Relaxed structures: bilayer 1T-TaS2

The layers stand free in vacuum.

The bilayer (4 S and 2 Ta atoms), relaxed in r2SCAN+rVV10:
6
Lattice="3.3671 0 0 -1.6835 2.916 0 0 0 25.92" pbc="T T F"
S 1.684 0.972 8.454
Ta 0 0 9.975
S 0 1.944 11.492
S 1.684 0.972 14.428
Ta 0 0 15.945
S 0 1.944 17.466

One layer alone (2 S and 1 Ta atoms), relaxed in r2SCAN+rVV10:
3
Lattice="3.3671 0 0 -1.6835 2.916 0 0 0 25.92" pbc="T T F"
S 1.684 0.972 14.428
Ta 0 0 15.947
S 0 1.944 17.465
